Relaxed structures: amorphous Sn54In37Zn9 oxide

A learned potential made each cell by melting and quenching, and DFT then relaxed it at 0 K.

A cell of the glass, with its volume free (In14O64Sn20Zn3), relaxed in r2SCAN+rVV10:
101
Lattice="10.9188 0 0 0 10.9188 0 0 0 10.9188" pbc="T T T"
O 10.017 10.547 0.036
O 9.14 2.614 0.22
O 4.802 4.732 0.249
O 1.962 6.513 0.15
O 4.506 10.133 0.339
In 0.258 3.234 0.425
In 3.23 8.263 0.387
O 6.797 1.445 0.501
In 7.383 8.216 0.769
O 5.247 7.242 0.872
O 9.608 7.753 0.98
O 2.153 3.918 1.062
O 7.317 4.351 1.135
O 4.229 1.923 1.163
Sn 5.406 0.398 1.768
In 9.071 5.563 1.761
In 9.938 9.703 1.914
Sn 7.961 2.532 2.041
Sn 5.718 5.478 1.985
O 6.488 9.54 2.05
O 7.326 6.717 2.447
Sn 3.107 2.981 2.548
O 10.48 3.856 2.455
O 3.205 8.417 2.468
O 1.512 1.752 2.561
O 9.347 1.088 2.713
O 0.827 9.986 2.682
O 4.853 4.001 2.945
O 6.522 1.497 3.042
Sn 5.127 8.489 3.185
O 4.535 10.465 3.419
O 4.762 6.498 3.547
O 8.842 9.057 3.533
O 9.811 6.298 3.561
Sn 10.862 1.998 3.653
O 7.747 3.714 3.681
Sn 1.659 8.662 3.774
O 2.226 4.34 3.986
Sn 0.383 5.188 4.243
O 1.733 6.772 4.246
O 3.791 2.187 4.267
In 5.869 2.916 4.537
In 8.088 7.28 4.467
O 6.357 8.486 4.753
Sn 3.466 5.706 5.025
Sn 3.878 0.452 5.084
O 10.469 3.399 5.072
O 2.665 9.78 5.114
In 9.232 10.172 5.149
O 0.041 0.713 5.273
Zn 8.667 4.048 5.343
O 0.172 8.976 5.387
O 5.62 0.994 5.762
O 4.988 4.576 5.788
O 7.812 5.697 5.802
O 8.45 0.819 6.122
O 10.651 5.812 6.111
O 3.865 7.448 6.051
Zn 5.527 8.282 6.446
O 7.095 3.099 6.46
Sn 1.272 10.417 6.476
O 8.622 8.513 6.561
O 2.306 5.356 6.689
O 2.816 0.8 6.791
Sn 6.472 4.961 7.08
In 10.606 7.71 7.061
In 9.972 1.915 7.195
O 1.057 2.688 7.214
Sn 6.831 1.141 7.284
Sn 0.606 4.66 7.599
O 6.319 6.944 7.728
O 1.479 8.871 7.746
O 6.145 9.753 7.682
In 2.797 7.229 7.84
O 10.913 0.099 7.971
O 9.639 3.919 7.96
Sn 7.765 8.39 8.478
O 8.305 1.601 8.573
Sn 2.294 1.973 8.616
O 0.745 6.49 8.564
O 5.538 1.172 8.88
O 3.83 5.784 8.899
O 9.747 8.192 8.977
O 6.664 4.358 9.05
O 2.797 0.056 9.232
O 3.693 3.124 9.33
O 4.119 8.35 9.284
Sn 4.778 10.254 9.28
O 1.236 4.024 9.462
Zn 8.635 4.065 9.663
In 5.598 6.306 9.774
Sn 0.782 10.501 9.783
O 7.515 7.005 10.021
O 7.313 9.708 10.03
O 0.92 1.562 10.118
In 8.389 0.649 10.333
Sn 2.859 4.813 10.349
In 5.454 2.81 10.393
Sn 0.007 7.119 10.387
O 1.209 8.842 10.713
O 10.02 5.268 10.806

A cell of the glass, with its volume free (In14O64Sn20Zn3), relaxed in r2SCAN+rVV10:
101
Lattice="10.8747 0 0 0 10.8747 0 0 0 10.8747" pbc="T T T"
O 2.622 4.391 0.075
O 10.409 0.772 0.223
In 8.295 8.073 0.166
O 5.678 2.578 0.316
O 8.503 5.863 0.254
O 3.143 1.19 0.351
O 8.371 2.585 0.463
In 4.677 8.431 0.771
Sn 10.302 5.15 0.86
O 0.122 3.304 1.038
Sn 7.363 4.21 1.031
O 3.499 6.705 0.953
Sn 8.699 0.65 1.229
Sn 5.01 0.869 1.189
In 2.061 2.736 1.279
O 1.214 9.159 1.32
O 6.578 8.053 1.428
O 5.649 5.092 1.519
O 0.77 6.489 1.475
O 9.023 9.413 1.771
O 6.839 0.373 2.114
O 4.146 10.037 2.135
O 8.914 4.727 2.353
O 2.936 4.123 2.628
Sn 2.464 6.111 2.645
Zn 10.585 8.51 2.551
Sn 2.292 10.019 2.84
O 1.992 1.364 2.885
O 4.7 1.874 2.985
In 7.288 9.181 2.995
O 9.2 1.558 3.058
O 6.9 3.29 3.253
In 4.998 4.33 3.329
O 2.405 8.078 3.525
O 4.363 6.305 3.628
O 0.408 10.083 3.603
In 0.195 1.356 3.949
Sn 8.82 3.482 3.901
In 6.519 1.354 4.24
O 10.81 3.556 4.169
O 10.452 7.457 4.157
O 7.523 7.679 4.363
Sn 3.354 1.859 4.521
O 1.982 5.798 4.686
O 7.472 10.439 4.708
O 2.688 10.769 4.768
O 4.36 3.537 5.105
Sn 3.499 7.325 5.104
O 4.771 8.935 5.121
O 8.567 4.915 5.341
Sn 9.018 6.97 5.531
In 0.519 8.967 5.457
O 4.894 0.997 5.635
O 8.17 2.234 5.594
O 1.787 2.501 5.631
Sn 0.747 4.604 5.746
O 0.003 0.426 5.807
In 6.631 8.785 6.002
In 8.899 0.152 6.429
O 2.392 8.552 6.448
O 9.544 8.857 6.381
Sn 3.836 10.3 6.377
O 10.659 6.23 6.614
O 4.302 6.505 6.739
O 7.27 7.007 6.793
In 4.277 4.436 6.916
O 10.486 3.358 6.994
Sn 8.404 3.764 7.06
O 2.161 4.611 7.223
Sn 0.847 1.606 7.251
O 7.293 10.23 7.342
O 6.331 4.195 7.439
O 2.562 0.467 7.599
O 4.801 9.323 7.876
O 10.058 0.883 8.207
O 8.6 5.366 8.3
In 3.452 7.669 8.307
Sn 6.816 6.225 8.57
Zn 10.259 6.353 8.568
O 5.458 1.045 8.66
O 8.09 2.589 8.669
O 4.127 3.862 8.968
O 1.278 2.395 9.109
Sn 6.08 2.817 9.145
Sn 1.813 4.382 9.146
Sn 6.432 10.162 9.089
O 1.826 6.568 9.194
O 0.928 9.67 9.321
O 4.925 6.593 9.411
O 7.088 8.099 9.357
In 2.625 0.003 9.644
Zn 10.051 10.345 9.593
O 10.751 4.692 9.715
In 9.991 2.484 9.865
O 6.479 4.671 10.032
O 10.196 7.631 10.111
O 3.175 8.817 10.126
O 8.153 10.405 10.276
Sn 1.264 8.05 10.545
Sn 4.478 5.144 10.738
O 5.325 10.243 10.729

A cell of the glass, with its volume free (In14O65Sn20Zn4), relaxed in r2SCAN+rVV10:
103
Lattice="11.0281 0 0 0 11.0281 0 0 0 11.0281" pbc="T T T"
O 7.854 0.204 0.107
O 4.73 8.114 0.118
Zn 3.144 9.279 0.183
O 10.64 10.697 0.378
In 8.872 3.927 0.606
Sn 0.405 7.201 0.635
O 1.747 5.681 0.691
O 6.653 4.273 0.828
O 1.991 2.461 0.939
Sn 6.148 1.093 1.134
O 5.815 10.162 1.15
Sn 9.015 9.939 1.286
In 0.452 1.156 1.592
O 9.992 8.168 1.755
O 6.571 6.995 1.898
O 10 2.597 2.045
O 3.787 4.236 1.991
Sn 5.036 8.416 2.118
O 3.257 9.398 2.105
Sn 5.565 5.243 2.156
O 9.298 5.297 2.257
O 4.597 1.304 2.486
O 7.215 2.079 2.455
O 4.15 6.668 2.534
O 1.143 7.266 2.535
Sn 2.398 5.675 2.619
Sn 2.914 2.587 2.771
In 8.39 7.148 2.819
O 7.835 9.414 2.793
O 10.36 10.685 2.946
O 1.807 0.976 3.224
O 1.294 3.977 3.219
Sn 10.272 3.985 3.491
In 0.315 8.838 3.621
In 3.564 10.693 3.697
O 6.181 4.564 3.934
Sn 5.969 2.389 4.013
O 5.165 9.097 3.999
O 4.043 2.922 4.399
O 2.725 5.773 4.534
O 2.089 9.268 4.597
O 6.431 0.528 4.725
In 9.828 0.708 4.654
O 7.732 7.546 4.718
Sn 7.033 9.487 4.728
O 9.351 2.674 4.787
O 10.497 5.294 4.973
O 10.391 8.318 5.332
In 3.165 7.54 5.426
O 3.669 0.479 5.619
O 8.636 10.375 5.636
Zn 9.156 6.599 5.799
O 6.354 2.934 5.945
In 1.377 4.892 5.896
Sn 5.839 4.983 6.124
Zn 3.519 2.438 6.233
O 1.574 2.854 6.173
O 5.136 6.9 6.197
O 0.007 0.375 6.365
O 7.843 5.187 6.356
In 2.014 10.401 6.383
In 8.457 3.249 6.638
O 3.797 4.483 6.64
O 6.298 9.601 6.639
O 1.574 6.765 6.657
In 5.962 0.661 6.806
O 3.401 8.964 6.923
Sn 9.848 9.414 6.972
O 7.823 1.466 7.631
O 10.308 3.57 7.628
O 9.175 7.569 7.552
Sn 5.106 8.356 7.692
Sn 0.686 2.056 7.755
O 4.632 1.854 7.856
O 0.633 9.21 7.918
O 2.038 0.453 8.117
O 5.811 4.866 8.271
Sn 3.787 5.199 8.512
In 1.542 7.392 8.592
O 3.748 7.169 8.751
O 9.074 10.068 8.751
O 1.723 5.252 8.933
O 6.605 7.84 8.967
O 5.101 10.19 9.045
O 2.159 2.627 9.141
Zn 10.199 4.795 9.117
O 10.663 1.24 9.261
Sn 8.685 0.938 9.351
Sn 3.618 1.074 9.364
Sn 8.519 7.263 9.393
In 0.735 10.431 9.64
O 8.394 5.336 9.832
In 6.107 3.667 9.922
O 10.535 6.906 9.891
O 8.013 2.664 10.158
O 3.955 4.282 10.263
Sn 6.23 9.234 10.414
O 5.233 1.747 10.535
O 1.491 8.472 10.532
Sn 1.843 3.966 10.61
O 10.832 3.972 10.717
O 2.561 11.02 10.653
O 8.097 8.558 10.964

A cell of the glass, with its volume free (In14O64Sn20Zn3), relaxed in r2SCAN+rVV10:
101
Lattice="10.9142 0 0 0 10.9142 0 0 0 10.9142" pbc="T T T"
O 0.457 5.501 0.115
O 10.871 2.55 0.213
In 4.553 1.559 0.286
O 8.742 4.53 0.319
O 3.155 7.012 0.299
In 2.607 9.069 0.349
O 9.552 10.138 0.272
O 8.607 7.394 0.39
O 1.155 10.68 0.356
Sn 6.714 4.554 0.596
Sn 7.736 0.02 0.702
Sn 1.56 1.595 1.05
O 4.938 3.577 1.064
O 2.022 3.755 1.348
Sn 9.264 2.912 1.452
In 1.542 6.271 1.649
In 4.771 6.815 1.648
O 6.973 9.202 1.622
O 6.017 0.756 1.725
O 3.313 1.547 2.035
In 10.693 10.084 2.049
O 6.595 5.981 2.14
O 1.415 8.57 2.123
O 7.433 3.411 2.243
O 8.672 0.971 2.339
Sn 7.937 7.549 2.28
O 4.032 8.676 2.265
Sn 3.644 3.505 2.635
O 0.654 0.952 2.771
O 3.401 5.598 2.758
O 10.209 3.51 3.102
O 9.457 8.789 3.06
In 5.571 9.811 3.092
Sn 6.921 1.75 3.285
O 9.141 6.286 3.253
O 1.048 6.488 3.726
Sn 2.624 8.834 3.793
O 5.147 2.728 3.931
O 6.416 7.925 3.967
O 2.319 3.675 4.249
O 3.776 10.384 4.269
In 0.656 2.321 4.36
In 8.809 4.597 4.387
Sn 10.314 7.522 4.439
O 6.576 0.121 4.469
O 0.853 9.127 4.715
O 7.789 2.751 4.781
Sn 2.594 5.688 4.814
O 3.554 7.511 4.971
O 4.533 5.201 5.182
Sn 5.827 6.813 5.627
O 9.256 0.391 5.725
O 10.273 3.197 5.754
Sn 5.231 3.47 5.817
O 7.087 5.16 5.758
O 9.773 6.054 5.785
O 9.492 8.75 5.867
O 1.267 0.942 5.965
In 7.581 9.875 6.043
In 4.185 0.309 6.071
Sn 0.035 10.271 6.241
Sn 8.617 2.188 6.488
O 3.763 2.32 6.538
O 1.627 5.85 6.542
O 7.007 7.978 6.702
O 6.604 2.928 7.124
In 10.834 4.714 7.113
O 5.878 10.563 7.101
Zn 9.056 7.379 7.337
O 5.368 5.758 7.629
O 0.698 9.045 7.643
O 8.986 3.783 7.915
O 3.246 10.716 7.87
Sn 7.156 4.811 8.004
O 8.392 1.149 8.145
In 2.108 1.538 8.056
O 3.287 7.85 8.149
Sn 1.475 7.226 8.265
O 0.76 3.288 8.52
O 10.651 6.307 8.477
O 0.17 0.552 8.579
O 9.062 8.966 8.611
O 8.072 6.369 8.795
Sn 4.997 10.273 8.963
Zn 6.874 1.911 9.075
O 2.7 5.361 9.107
Sn 4.366 6.578 9.23
O 5.1 1.389 9.258
In 9.852 2.154 9.297
O 5.445 8.32 9.322
Sn 10.678 9.714 9.51
O 6.56 3.806 9.635
In 7.457 8.239 9.77
O 6.897 10.348 9.932
O 0.999 8.249 10.084
O 2.539 2.199 10.163
Sn 1.656 4.097 10.224
Zn 9.615 6.044 10.279
O 5.648 6.119 10.703
O 4.023 10.406 10.749
O 8.277 1.845 10.786

A cell of the glass, with its volume free (In14O64Sn20Zn3), relaxed in r2SCAN+rVV10:
101
Lattice="10.9752 0 0 0 10.9752 0 0 0 10.9752" pbc="T T T"
Sn 7.998 2.947 0.036
O 2.685 10.701 0.051
Sn 9.692 8.408 0.196
O 1.035 4.92 0.282
O 9.688 3.894 0.533
O 8.536 1.162 0.83
Sn 4.914 2.865 0.75
O 5.694 9.718 0.846
O 6.643 4.038 1.037
In 1.044 0.46 1.228
In 1.579 6.845 1.322
O 3.31 8.155 1.31
O 10.898 9.533 1.444
O 1.668 2.524 1.623
O 8.464 7.811 1.679
Sn 3.868 10.227 1.662
O 4.257 1.275 1.867
Sn 0.173 3.883 1.979
O 5.651 6.909 1.963
O 4.399 3.876 2.397
O 10.751 5.889 2.462
In 6.699 8.712 2.49
Sn 8.85 1.12 2.804
O 2.664 5.787 2.803
O 2.229 10.556 2.805
In 6.101 4.995 2.864
O 10.816 0.632 3.07
O 7.124 2.181 3.066
O 7.865 10.34 3.068
O 9.691 3.032 3.19
In 3.035 2.639 3.332
In 3.903 7.343 3.428
O 1.366 7.788 3.425
O 4.795 9.389 3.402
In 9.056 6.936 3.474
Sn 0.538 9.58 3.473
O 1.14 3.89 3.773
O 7.909 5.194 3.853
Sn 1.1 5.88 4.157
O 9.862 8.731 4.251
O 5.254 6.029 4.537
O 7.323 8.011 4.61
O 8.95 0.879 4.902
Sn 6.727 1.653 4.877
Sn 9.174 4.037 4.88
O 4.88 2.336 4.963
Sn 8.335 9.818 5.042
O 2.332 1.862 5.116
O 10.12 5.863 5.089
In 0.261 1.443 5.173
O 0.847 10.366 5.281
O 3.356 8.067 5.392
In 4.611 9.755 5.498
O 6.543 10.788 5.555
O 7.732 3.05 5.927
O 1.865 5.575 5.952
O 10.623 3.292 6.071
Sn 6.079 6.735 6.207
Sn 3.754 1.99 6.583
O 0.491 7.792 6.735
Zn 9.795 6.921 6.829
O 5.727 8.599 6.925
O 9.185 9.754 6.894
O 3.997 0.093 6.984
Sn 2.543 7.223 7.086
Sn 0.376 9.762 7.129
O 0.309 0.9 7.26
Sn 0.934 4.341 7.323
O 4.33 6.183 7.257
O 6.768 5.179 7.358
O 8.032 7.282 7.454
O 2.648 3.301 7.585
O 5.126 2.989 7.828
O 2.29 9.166 7.782
In 7.189 3.095 7.94
O 10.362 5.467 7.979
In 7.603 9.189 8.252
Zn 4.607 9.7 8.432
Sn 4.027 4.646 8.621
O 2.157 5.687 8.565
O 6.255 10.636 8.808
Sn 10.449 1.185 9.012
O 0.291 3.339 9.018
O 8.538 1.774 9.102
Sn 7.304 6.127 9.123
O 0.104 10.123 9.153
O 8.12 4.289 9.449
O 3.827 8.31 9.523
O 6.714 7.867 9.811
Sn 10.407 5.072 9.948
O 5.38 5.523 9.878
In 1.935 9.132 9.895
O 8.649 9.736 10.144
O 9.131 6.622 10.193
O 3.588 3.43 10.305
O 6.243 1.962 10.506
Zn 1.727 3.021 10.509
O 0.584 7.646 10.641
O 0.303 1.572 10.711
In 7.003 10.949 10.701
In 5.004 7.444 10.958
